Relaxed structures from a DFT study of the N vacancy at the threading mixed (a+c) dislocation in AlN (P63mc)

They can include metastable forms and reference structures, such as a clean host or a free molecule. Learned potentials proposed many of the starting structures, and made any amorphous part.

The defect in the dipole's cell (Al336N335, charge -3), relaxed in r2SCAN:
671
Lattice="18.421 -18.8895 1.8583 18.7425 18.8895 -2.6399 0 0 9.9566" pbc="T T T"
N 21.32 8.986 -1.511
N 22.912 11.652 -1.514
Al 27.503 7.205 -1.38
N 19.849 11.708 -1.39
N 16.722 11.774 -1.447
Al 25.948 9.838 -1.243
Al 13.479 10.004 -1.214
N 18.55 14.439 -1.159
N 21.61 14.378 -1.229
N 15.429 14.554 -1.193
Al 24.448 7.191 -1.065
Al 26.095 4.546 -1.037
Al 15.102 7.243 -1.024
Al 22.884 9.866 -0.977
Al 24.476 12.514 -0.986
Al 18.254 7.238 -0.89
Al 21.371 7.205 -0.905
Al 19.788 9.907 -0.874
Al 16.646 9.958 -0.945
Al 15.15 12.72 -0.917
N 20.435 17.114 -0.906
Al 27.907 1.956 -0.786
Al 16.827 4.541 -0.813
Al 19.955 4.532 -0.78
Al 23.045 4.514 -0.848
Al 21.422 12.573 -0.782
N 17.354 17.205 -0.831
Al 31.366 1.231 -0.67
Al 24.842 1.833 -0.704
Al 18.312 12.625 -0.742
Al 34.502 1.023 -0.552
Al 18.669 1.836 -0.596
Al 21.757 1.824 -0.627
Al 20.126 15.298 -0.505
Al 17.047 15.372 -0.459
N 31.859 4.673 -0.261
Al 28.501 -3.547 -0.161
Al 18.939 18.03 -0.184
Al 9.448 0.464 -0.066
Al 33.389 3.701 -0.05
N 7.091 4.407 -0.019
Al 6.566 0.783 0.074
Al 3.51 0.873 0.102
Al 13.175 -3.677 0.248
Al 30.273 -6.119 0.289
N 8.819 7.075 0.262
Al 5.429 3.538 0.4
N 29.053 4.552 0.391
N 10.372 9.868 0.357
N 10.376 4.269 0.464
N 27.46 7.214 0.495
Al 8.622 3.441 0.598
N 11.962 7.121 0.61
N 25.912 9.864 0.641
Al 11.768 -6.382 0.733
N 8.736 -4.677 0.663
Al 7.184 6.202 0.681
N 13.516 9.975 0.705
N 7.185 -7.289 0.822
N 26.083 4.526 0.845
N 24.431 7.194 0.823
Al 30.627 3.664 0.872
N 13.674 4.426 0.945
Al 29.042 6.324 0.918
N 15.123 7.218 0.89
N 22.867 9.88 0.915
N 24.434 12.553 0.901
Al 10.26 -9.038 1.007
Al 10.285 -3.883 1.03
N 23.051 4.503 1.045
Al 10.363 6.137 1.009
N 18.269 7.225 1.015
N 21.373 7.201 0.991
N 16.67 9.949 0.964
N 19.792 9.907 1.026
N 15.187 12.733 1.005
N 32.742 -1.52 1.085
N 31.235 1.815 1.091
N 27.949 1.878 1.107
N 16.848 4.515 1.096
N 19.971 4.517 1.121
Al 11.931 9.004 1.125
Al 27.484 8.971 1.066
N 21.402 12.595 1.115
Al 8.754 -6.427 1.233
N 5.854 -4.584 1.203
N 24.855 1.812 1.196
N 18.321 12.63 1.162
N 29.605 -0.645 1.335
N 34.468 1.1 1.348
N 12.497 1.625 1.322
N 15.596 1.78 1.302
N 18.685 1.817 1.307
N 21.771 1.808 1.274
Al 26.004 6.311 1.325
Al 13.499 11.87 1.263
N 26.616 -0.855 1.419
Al 27.67 3.678 1.397
Al 13.552 6.286 1.388
Al 24.421 8.967 1.393
Al 15.06 9.07 1.432
N 20.121 15.335 1.39
N 17.119 15.393 1.432
N 7.815 -1.973 1.52
N 20.487 -0.896 1.501
N 23.557 -0.898 1.462
Al 12.154 3.461 1.524
Al 22.936 6.299 1.549
Al 32.466 -3.369 1.586
N 4.76 -1.835 1.645
N 11.318 -1.326 1.639
N 14.339 -0.982 1.634
N 17.414 -0.903 1.555
Al 24.63 3.617 1.631
Al 16.704 6.344 1.583
Al 19.835 6.325 1.632
Al 18.214 9.037 1.588
Al 21.337 8.99 1.571
Al 22.928 11.643 1.574
Al 16.684 11.763 1.621
N 22.322 -14.392 1.725
N 19.201 -3.603 1.731
N 22.269 -3.613 1.68
N 25.347 -3.601 1.689
N 28.425 -3.522 1.735
Al 15.314 3.606 1.702
Al 21.548 3.616 1.739
Al 19.843 11.689 1.688
N 18.932 18.078 1.709
N 19.21 -14.332 1.759
N 20.901 -6.317 1.846
N 24.008 -6.335 1.845
Al 7.408 -3.754 1.76
Al 34.28 -0.736 1.775
N 9.419 0.492 1.796
Al 26.464 0.963 1.835
Al 18.443 3.632 1.762
N 33.375 3.82 1.834
N 16.148 -14.268 1.928
N 24.062 -11.751 1.911
N 20.92 -11.69 1.875
N 22.519 -9.031 1.904
N 16.152 -3.622 1.861
Al 23.358 0.915 1.902
Al 29.608 1.186 1.864
Al 18.565 14.402 1.919
Al 21.606 14.355 1.856
Al 15.485 14.541 1.946
Al 18.854 -17.961 2.014
N 17.826 -11.644 1.994
N 25.657 -9.059 1.99
N 19.41 -8.992 1.955
N 17.821 -6.301 1.957
N 27.14 -6.306 1.951
Al 4.431 -3.645 2.025
Al 31.151 -1.333 2.038
N 6.573 0.82 1.964
N 3.526 0.902 2
Al 14.121 0.852 2.004
Al 17.184 0.915 1.977
Al 20.266 0.917 1.951
N 16.332 -8.974 2.146
N 13.148 -3.751 2.113
Al 22.065 -1.798 2.138
Al 25.145 -1.781 2.113
Al 28.212 -1.704 2.071
Al 32.933 2.037 2.056
Al 20.73 -15.294 2.245
N 14.768 -6.336 2.197
N 30.334 -6.22 2.196
Al 18.991 -1.791 2.187
Al 11.178 0.535 2.179
Al 20.416 17.084 2.17
Al 17.356 17.152 2.226
Al 17.659 -15.247 2.342
N 14.765 -11.604 2.284
Al 20.767 -4.506 2.344
Al 23.852 -4.51 2.327
Al 15.931 -1.812 2.278
Al 9.491 -1.47 2.344
Al 6.365 -1.015 2.306
N 5.451 3.569 2.306
Al 22.461 -12.622 2.425
Al 17.715 -4.5 2.444
Al 26.965 -4.461 2.39
Al 12.894 -1.962 2.404
Al 3.273 -0.919 2.385
Al 19.363 -12.581 2.471
Al 20.964 -9.907 2.503
Al 24.081 -9.942 2.519
N 13.261 -8.975 2.474
Al 19.381 -7.201 2.513
Al 22.471 -7.221 2.453
Al 25.602 -7.22 2.51
N 8.637 3.442 2.489
Al 17.886 -9.882 2.631
N 11.716 -6.345 2.611
Al 30.113 -4.289 2.571
N 7.204 6.211 2.589
Al 16.306 -12.542 2.676
N 11.724 -11.61 2.706
Al 27.226 -9.96 2.685
Al 16.333 -7.201 2.701
Al 28.764 -7.138 2.705
Al 14.71 -4.548 2.661
Al 8.198 1.604 2.657
Al 5.117 1.743 2.68
Al 2.031 1.807 2.705
N 30.43 3.837 2.659
N 10.159 -3.663 2.798
N 28.94 6.386 2.798
Al 14.833 -9.86 2.906
N 10.208 -9.006 2.886
Al 31.969 4.677 2.888
N 10.414 6.124 2.931
Al 13.293 -7.216 3.032
Al 7.091 4.373 3.044
N 11.968 8.963 3.042
N 27.422 8.978 2.952
Al 13.288 -12.517 3.076
N 8.7 -6.369 3.111
Al 11.712 -4.56 3.126
N 25.932 6.297 3.215
N 13.548 11.831 3.177
Al 11.787 -9.876 3.299
N 27.529 3.645 3.264
N 13.585 6.257 3.299
Al 8.79 7.077 3.324
N 15.091 9.049 3.343
N 24.378 8.958 3.283
N 32.683 -3.176 3.38
N 12.141 3.46 3.418
N 22.889 6.279 3.445
Al 10.344 9.887 3.425
Al 10.268 -7.264 3.479
N 24.549 3.584 3.524
Al 10.414 4.308 3.547
Al 29.066 4.644 3.49
N 16.705 6.322 3.49
N 19.812 6.307 3.533
N 18.22 9.032 3.493
N 21.319 8.986 3.468
N 22.912 11.652 3.464
N 16.718 11.774 3.536
N 7.313 -3.667 3.624
N 15.295 3.578 3.609
N 21.495 3.587 3.639
Al 27.484 7.231 3.599
N 19.851 11.705 3.589
N 34.335 -0.674 3.661
N 26.408 0.931 3.737
N 18.409 3.604 3.666
Al 11.945 7.151 3.67
Al 25.941 9.847 3.736
N 21.617 14.376 3.75
Al 8.858 -4.635 3.781
N 31.329 -0.637 3.753
N 23.303 0.882 3.803
N 29.53 1.211 3.761
Al 13.48 10.01 3.759
N 18.572 14.433 3.821
N 15.486 14.543 3.846
N 18.86 -17.924 3.915
Al 7.235 -7.277 3.918
N 4.381 -3.598 3.914
N 14.095 0.813 3.899
N 17.148 0.879 3.876
N 20.219 0.885 3.852
Al 26.079 4.552 3.942
Al 24.441 7.195 3.913
N 22.017 -1.829 4.039
N 25.101 -1.807 4.015
N 28.195 -1.726 3.974
N 32.993 2.04 3.951
Al 13.65 4.479 4.005
Al 15.101 7.245 3.954
Al 22.881 9.867 4.002
Al 16.644 9.959 4.037
Al 24.475 12.517 3.993
N 20.747 -15.266 4.146
N 18.945 -1.825 4.085
N 11.16 0.561 4.053
Al 23.04 4.514 4.13
Al 18.253 7.238 4.089
Al 21.369 7.205 4.074
Al 19.787 9.906 4.106
Al 15.145 12.725 4.102
N 20.448 17.11 4.072
N 17.386 17.187 4.131
N 17.667 -15.205 4.234
N 20.723 -4.531 4.241
N 23.806 -4.537 4.229
N 15.888 -1.852 4.173
N 9.437 -1.369 4.244
N 6.316 -0.96 4.208
Al 27.913 1.978 4.165
Al 16.827 4.542 4.166
Al 19.954 4.532 4.199
Al 18.313 12.624 4.236
Al 21.422 12.573 4.196
N 22.469 -12.603 4.326
Al 5.871 -4.607 4.301
N 17.666 -4.528 4.336
N 26.895 -4.494 4.291
N 12.876 -2.017 4.281
Al 32.795 -1.619 4.252
N 3.238 -0.87 4.283
Al 31.385 1.166 4.344
Al 24.843 1.834 4.274
N 19.363 -12.558 4.365
N 20.951 -9.902 4.401
N 24.077 -9.946 4.425
N 19.348 -7.21 4.408
N 22.445 -7.234 4.354
N 25.58 -7.247 4.419
N 29.922 -4.512 4.394
Al 34.505 1.03 4.407
Al 12.5 1.698 4.392
Al 15.582 1.815 4.377
Al 18.668 1.837 4.383
Al 21.757 1.824 4.352
N 17.865 -9.869 4.522
N 14.644 -4.582 4.544
Al 23.552 -0.881 4.543
Al 26.625 -0.835 4.509
Al 29.568 -0.608 4.455
N 8.151 1.666 4.548
Al 20.135 15.295 4.476
Al 17.068 15.365 4.524
Al 17.352 -17.013 4.637
N 16.299 -12.501 4.562
N 27.232 -9.995 4.599
N 16.287 -7.208 4.588
N 28.736 -7.233 4.613
Al 7.762 -2.045 4.62
Al 17.404 -0.878 4.633
Al 20.477 -0.879 4.58
N 5.086 1.79 4.578
N 2.007 1.852 4.603
Al 4.731 -1.867 4.722
Al 11.29 -1.204 4.734
Al 14.329 -0.937 4.71
Al 19.239 -14.368 4.841
Al 22.338 -14.42 4.799
N 14.8 -9.842 4.789
Al 19.196 -3.586 4.813
Al 22.262 -3.599 4.759
Al 25.343 -3.583 4.768
Al 28.477 -3.545 4.835
N 31.923 4.72 4.754
Al 18.956 18.026 4.789
N 13.235 -7.234 4.915
Al 20.902 -6.304 4.924
Al 24.005 -6.318 4.917
Al 16.156 -3.596 4.948
Al 9.448 0.464 4.911
Al 33.412 3.695 4.931
Al 16.201 -14.303 5.02
N 13.26 -12.45 4.954
Al 24.058 -11.757 4.981
Al 20.935 -11.702 4.954
Al 19.426 -8.99 5.037
Al 22.521 -9.025 4.979
Al 17.832 -6.288 5.04
Al 27.14 -6.275 5.011
N 11.624 -4.636 4.993
N 7.091 4.405 4.959
Al 17.864 -11.657 5.081
Al 25.647 -9.045 5.058
Al 6.566 0.783 5.052
Al 3.51 0.872 5.079
N 11.737 -9.872 5.18
Al 16.365 -8.97 5.235
Al 13.175 -3.675 5.226
N 8.817 7.07 5.24
Al 14.791 -6.317 5.291
Al 30.261 -6.125 5.26
N 28.977 4.644 5.344
N 10.362 9.852 5.336
Al 14.828 -11.61 5.372
N 10.208 -7.284 5.358
Al 5.429 3.537 5.378
N 10.375 4.267 5.442
N 27.443 7.242 5.481
Al 13.307 -8.987 5.569
N 8.736 -4.673 5.641
Al 8.622 3.44 5.576
N 11.961 7.116 5.587
N 25.905 9.874 5.621
Al 11.767 -6.377 5.71
Al 30.567 3.874 5.711
Al 7.183 6.2 5.659
N 13.513 9.966 5.679
Al 11.779 -11.629 5.799
N 7.183 -7.284 5.799
N 26.066 4.539 5.825
N 24.422 7.201 5.801
N 13.674 4.425 5.923
Al 29.024 6.385 5.913
N 15.122 7.219 5.868
N 22.862 9.884 5.894
N 16.661 9.964 5.946
N 24.429 12.557 5.881
Al 10.254 -9.03 5.982
Al 10.285 -3.879 6.009
N 23.046 4.505 6.024
Al 10.361 6.135 5.987
N 18.266 7.23 5.994
N 21.369 7.204 5.97
N 19.787 9.913 6.005
N 15.14 12.754 6.008
N 32.764 -1.554 6.138
N 27.939 1.922 6.058
N 16.848 4.516 6.074
N 19.969 4.519 6.1
Al 11.927 8.997 6.102
Al 27.476 8.992 6.05
N 18.307 12.642 6.139
N 21.395 12.599 6.094
Al 8.752 -6.423 6.211
N 5.856 -4.582 6.181
N 31.417 1.331 6.242
N 24.856 1.815 6.174
Al 13.474 11.849 6.242
N 29.565 -0.617 6.318
N 34.529 1.076 6.307
N 12.498 1.625 6.301
N 15.596 1.78 6.28
N 18.686 1.817 6.285
N 21.772 1.809 6.252
Al 25.992 6.323 6.305
N 23.56 -0.898 6.441
N 26.627 -0.855 6.404
Al 27.651 3.711 6.382
Al 13.552 6.286 6.367
Al 24.415 8.972 6.373
Al 15.058 9.071 6.411
N 20.102 15.337 6.372
N 17.08 15.423 6.418
N 17.355 -16.96 6.532
Al 32.392 -3.384 6.54
N 7.816 -1.972 6.498
N 17.415 -0.903 6.533
N 20.488 -0.895 6.48
Al 12.154 3.46 6.503
Al 22.931 6.301 6.529
Al 21.332 8.994 6.549
N 4.765 -1.835 6.623
N 11.318 -1.326 6.617
N 14.339 -0.981 6.612
Al 24.623 3.62 6.61
Al 16.704 6.345 6.562
Al 19.832 6.328 6.61
Al 18.207 9.045 6.566
Al 22.922 11.647 6.553
Al 16.664 11.792 6.602
N 22.323 -14.392 6.703
N 19.214 -14.331 6.736
Al 7.409 -3.752 6.739
N 19.203 -3.602 6.71
N 22.272 -3.613 6.659
N 25.357 -3.6 6.67
N 28.463 -3.526 6.732
Al 34.35 -0.752 6.738
Al 15.314 3.606 6.681
Al 18.442 3.633 6.74
Al 21.546 3.617 6.718
Al 19.832 11.698 6.666
N 18.933 18.081 6.687
N 20.901 -6.316 6.824
N 24.007 -6.334 6.823
N 16.153 -3.621 6.839
Al 31.332 -0.592 6.815
N 9.42 0.493 6.774
Al 26.47 0.969 6.809
N 33.397 3.771 6.803
Al 21.594 14.357 6.835
N 16.157 -14.266 6.906
N 24.061 -11.752 6.889
N 20.921 -11.69 6.854
N 19.412 -8.991 6.934
N 22.52 -9.03 6.883
N 17.822 -6.299 6.935
N 27.139 -6.31 6.925
N 6.575 0.82 6.942
Al 20.267 0.918 6.929
Al 23.36 0.915 6.88
Al 29.556 1.267 6.854
Al 18.529 14.412 6.898
Al 15.351 14.696 6.862
Al 18.852 -17.962 6.987
N 17.83 -11.642 6.973
N 25.656 -9.06 6.969
Al 4.433 -3.644 7.004
N 3.533 0.902 6.978
Al 14.121 0.852 6.982
Al 17.185 0.915 6.955
N 16.337 -8.969 7.124
N 13.148 -3.75 7.092
Al 22.068 -1.797 7.117
Al 25.155 -1.778 7.092
Al 28.251 -1.704 7.067
Al 33.03 1.985 7.056
Al 20.414 17.085 7.15
Al 20.731 -15.295 7.222
N 14.769 -6.334 7.175
N 30.304 -6.282 7.17
Al 18.993 -1.791 7.166
Al 11.179 0.535 7.157
Al 17.361 17.166 7.221
Al 17.667 -15.246 7.32
N 14.777 -11.588 7.257
Al 20.769 -4.506 7.322
Al 23.858 -4.509 7.305
Al 15.932 -1.811 7.256
Al 9.491 -1.469 7.323
Al 6.367 -1.014 7.285
N 5.453 3.57 7.285
Al 19.366 -12.581 7.449
Al 22.462 -12.622 7.403
Al 22.471 -7.22 7.431
Al 17.716 -4.498 7.423
Al 26.981 -4.462 7.365
Al 12.894 -1.961 7.382
Al 3.279 -0.919 7.363
Al 20.964 -9.907 7.481
Al 24.08 -9.942 7.497
N 13.265 -8.97 7.453
Al 19.382 -7.2 7.491
Al 25.599 -7.22 7.487
Al 30.154 -4.376 7.531
N 8.638 3.442 7.468
N 30.438 3.7 7.483
Al 17.888 -9.88 7.609
N 11.717 -6.343 7.589
Al 14.71 -4.547 7.64
Al 8.199 1.604 7.636
N 7.204 6.211 7.568
Al 16.31 -12.539 7.653
N 11.726 -11.598 7.682
Al 27.22 -9.969 7.664
Al 16.335 -7.198 7.68
Al 28.745 -7.164 7.687
Al 5.121 1.744 7.658
Al 2.04 1.806 7.683
N 10.159 -3.662 7.778
Al 31.964 4.596 7.834
N 28.969 6.332 7.794
Al 14.84 -9.85 7.885
N 10.206 -9 7.864
N 10.414 6.124 7.91
N 27.431 8.963 7.933
Al 13.295 -7.212 8.01
Al 7.093 4.374 8.023
N 11.966 8.961 8.02
Al 13.307 -12.467 8.068
N 8.698 -6.366 8.089
Al 11.712 -4.559 8.104
N 25.939 6.292 8.191
N 13.54 11.817 8.158
Al 11.788 -9.864 8.275
N 27.552 3.636 8.25
N 13.585 6.257 8.278
Al 8.791 7.078 8.304
N 15.091 9.047 8.323
N 24.38 8.956 8.262
N 12.141 3.46 8.396
N 22.893 6.279 8.424
Al 10.346 9.89 8.405
Al 10.268 -7.258 8.457
N 24.557 3.584 8.503
Al 10.414 4.308 8.526
Al 29.141 4.56 8.486
N 16.706 6.321 8.468
N 19.813 6.307 8.512
N 18.221 9.032 8.47
N 7.31 -3.665 8.604
N 34.346 -0.679 8.616
N 15.296 3.578 8.588
N 18.41 3.604 8.645
N 21.498 3.588 8.618
Al 11.944 7.15 8.649
N 31.363 -0.611 8.679
N 26.404 0.93 8.713
N 29.5 1.187 8.722
Al 8.855 -4.632 8.759
N 20.219 0.885 8.83
N 23.302 0.882 8.781
N 18.879 -17.929 8.889
Al 7.23 -7.27 8.898
N 4.373 -3.596 8.894
N 14.095 0.813 8.877
N 17.148 0.879 8.854
N 33.027 2.036 8.926
N 22.019 -1.829 9.017
N 25.108 -1.809 8.994
N 28.214 -1.729 8.967
N 11.16 0.561 9.031
Al 13.65 4.479 8.984
N 20.751 -15.266 9.124
N 18.946 -1.826 9.064
N 17.677 -15.211 9.212
N 20.725 -4.532 9.22
N 23.812 -4.537 9.207
N 15.888 -1.853 9.152
Al 32.793 -1.623 9.178
N 9.436 -1.368 9.222
N 6.315 -0.959 9.186
N 19.363 -12.559 9.344
N 22.469 -12.603 9.305
N 22.445 -7.234 9.333
Al 5.865 -4.604 9.28
N 17.666 -4.53 9.315
N 26.913 -4.498 9.265
N 12.875 -2.018 9.26
N 3.236 -0.869 9.262
N 20.95 -9.902 9.379
N 24.077 -9.945 9.403
N 19.347 -7.212 9.386
N 25.581 -7.246 9.397
N 29.982 -4.498 9.367
Al 29.618 -0.624 9.399
Al 12.5 1.698 9.371
Al 15.582 1.814 9.355
N 16.295 -12.513 9.538
N 17.862 -9.873 9.5
N 14.644 -4.585 9.523
Al 23.556 -0.882 9.52
Al 26.635 -0.837 9.48
N 8.151 1.667 9.527
Al 17.381 -17.02 9.618
N 27.232 -9.994 9.579
N 16.285 -7.214 9.567
N 28.737 -7.225 9.6
Al 7.76 -2.044 9.599
Al 17.404 -0.879 9.611
Al 20.478 -0.88 9.558
N 5.086 1.791 9.557
N 2.008 1.853 9.582
Al 22.265 -3.599 9.736
Al 25.354 -3.585 9.744
Al 4.729 -1.866 9.701
Al 11.289 -1.205 9.713
Al 14.328 -0.938 9.689
Al 19.244 -14.369 9.821
Al 22.34 -14.42 9.778
N 14.796 -9.86 9.77
Al 19.197 -3.587 9.791
N 13.257 -12.494 9.939
Al 20.934 -11.702 9.933
N 13.235 -7.241 9.894
Al 20.901 -6.305 9.902
Al 24.005 -6.318 9.895
Al 16.155 -3.598 9.926
Al 16.205 -14.317 9.999
Al 24.059 -11.756 9.96
Al 19.424 -8.992 10.015
Al 22.52 -9.025 9.958
Al 25.647 -9.045 10.037
Al 17.83 -6.291 10.019
Al 27.138 -6.275 9.994
N 11.624 -4.64 9.971
Al 17.86 -11.662 10.059
N 11.74 -9.889 10.156
Al 16.361 -8.977 10.215
N 10.21 -7.291 10.336
Al 14.79 -6.32 10.271
Al 14.822 -11.633 10.359
Al 13.306 -8.995 10.548
Al 11.791 -11.646 10.788
N 17.355 -16.967 11.517
